Relaxed surfaces of W2ReAl2 (Cmmm)

Miller indices refer to the conventional cell with roughly a = 4.5 Å, b = 14.8 Å, c = 4.5 Å. A slab's termination, or an adsorbate's site, needn't be the most stable one. Unless it was free, the lattice is the bulk crystal's, which may come from another functional.

A (010) slab (8 Al, 4 Re and 8 W atoms), relaxed in RPBE:
20
Lattice="4.5444 0 0 0 4.5444 0 0 0 28.2251" pbc="T T F"
Al 0 0 7.44
Al 2.272 2.272 7.442
W 2.272 0 8.801
Re 0 2.272 8.836
W 0 0 10.368
W 2.272 2.272 10.374
W 2.272 0 11.866
Re 0 2.272 11.95
Al 0 0 13.372
Al 2.272 2.272 13.359
Al 2.272 0 14.866
Al 0 2.272 14.853
Re 0 0 16.275
W 2.272 2.272 16.359
W 2.272 0 17.851
W 0 2.272 17.857
Re 0 0 19.389
W 2.272 2.272 19.424
Al 2.272 0 20.783
Al 0 2.272 20.785

A (010) slab with H added as an adsorbate (16 Al, 1 H, 8 Re and 16 W atoms), relaxed in RPBE with the first 20 atoms held:
41
Lattice="4.5444 4.5444 0 -4.5444 4.5444 0 0 0 28.2251" pbc="T T F"
Al 0 0 6.19
Al -2.272 2.272 6.192
Al 2.272 2.272 6.192
Al 0 4.544 6.19
Re 0 2.272 7.586
W -2.272 4.544 7.551
W 2.272 4.544 7.551
Re 0 6.817 7.586
W 0 0 9.118
W -2.272 2.272 9.124
W 2.272 2.272 9.124
W 0 4.544 9.118
W -2.272 4.544 10.616
W 2.272 4.544 10.616
Re 0 2.272 10.7
Re 0 6.817 10.7
Al 0 0 12.122
Al -2.272 2.272 12.109
Al 2.272 2.272 12.109
Al 0 4.544 12.122
Al -0.001 2.267 13.602
Al -2.277 4.544 13.616
Al 2.277 4.544 13.616
Al -0.001 6.821 13.602
Re -0.001 4.544 15.044
Re 4.544 4.544 15.035
W 2.271 2.272 15.107
W 2.271 6.816 15.107
W -0.002 2.289 16.593
W -2.257 4.543 16.588
W 2.255 4.544 16.587
W -0.002 6.799 16.592
Re -0.001 9.087 18.061
W 2.271 2.272 18.171
W 2.271 6.816 18.172
Re -0.001 4.544 18.333
Al 0 2.172 19.521
Al -2.371 4.545 19.519
Al 2.369 4.545 19.519
Al -0.001 6.913 19.521
H -0.002 4.544 20.04

A (010) slab with H added as an adsorbate (16 Al, 1 H, 8 Re and 16 W atoms), relaxed in RPBE with the first 20 atoms held:
41
Lattice="4.5444 4.5444 0 -4.5444 4.5444 0 0 0 28.2251" pbc="T T F"
Al 0 0 6.19
Al -2.272 2.272 6.192
Al 2.272 2.272 6.192
Al 0 4.544 6.19
Re 0 2.272 7.586
W -2.272 4.544 7.551
W 2.272 4.544 7.551
Re 0 6.817 7.586
W 0 0 9.118
W -2.272 2.272 9.124
W 2.272 2.272 9.124
W 0 4.544 9.118
W -2.272 4.544 10.616
W 2.272 4.544 10.616
Re 0 2.272 10.7
Re 0 6.817 10.7
Al 0 0 12.122
Al -2.272 2.272 12.109
Al 2.272 2.272 12.109
Al 0 4.544 12.122
Al 0 2.272 13.602
Al -2.272 4.544 13.618
Al 2.272 4.544 13.613
Al 0 6.817 13.602
Re 0 0 15.03
Re 0 4.544 15.03
W -2.272 2.273 15.111
W -2.272 6.816 15.111
W 0 2.272 16.605
W -2.272 4.544 16.617
W 2.272 4.544 16.595
W 0 6.817 16.605
W -2.272 2.293 18.155
Re -4.522 4.544 18.15
Re -0.022 4.544 18.15
W -2.272 6.796 18.155
Al 0 2.272 19.538
Al 2.272 4.544 19.505
Al 0 6.817 19.538
Al -2.272 4.544 19.84
H -2.272 4.544 21.452

A (010) slab with H added as an adsorbate (16 Al, 1 H, 8 Re and 16 W atoms), relaxed in RPBE with the first 20 atoms held:
41
Lattice="4.5444 4.5444 0 -4.5444 4.5444 0 0 0 28.2251" pbc="T T F"
Al 0 0 6.19
Al -2.272 2.272 6.192
Al 2.272 2.272 6.192
Al 0 4.544 6.19
Re 0 2.272 7.586
W -2.272 4.544 7.551
W 2.272 4.544 7.551
Re 0 6.817 7.586
W 0 0 9.118
W -2.272 2.272 9.124
W 2.272 2.272 9.124
W 0 4.544 9.118
W -2.272 4.544 10.616
W 2.272 4.544 10.616
Re 0 2.272 10.7
Re 0 6.817 10.7
Al 0 0 12.122
Al -2.272 2.272 12.109
Al 2.272 2.272 12.109
Al 0 4.544 12.122
Al 0.005 2.273 13.603
Al -2.273 4.549 13.616
Al 2.271 4.54 13.615
Al -0.006 6.817 13.603
Re -0.001 0 15.034
Re -0.001 4.545 15.034
W -2.273 2.272 15.106
W 2.272 2.272 15.097
W -0.022 2.273 16.598
W -2.273 4.524 16.592
W 2.271 4.566 16.591
W 0.021 6.817 16.598
W 2.271 2.273 18.063
Re -0.001 0 18.161
Re -0.001 4.544 18.161
W -2.273 2.273 18.312
Al 0.085 2.271 19.513
Al 2.272 4.461 19.51
Al -2.273 4.63 19.51
Al -0.086 6.816 19.513
H 2.271 6.815 20.118
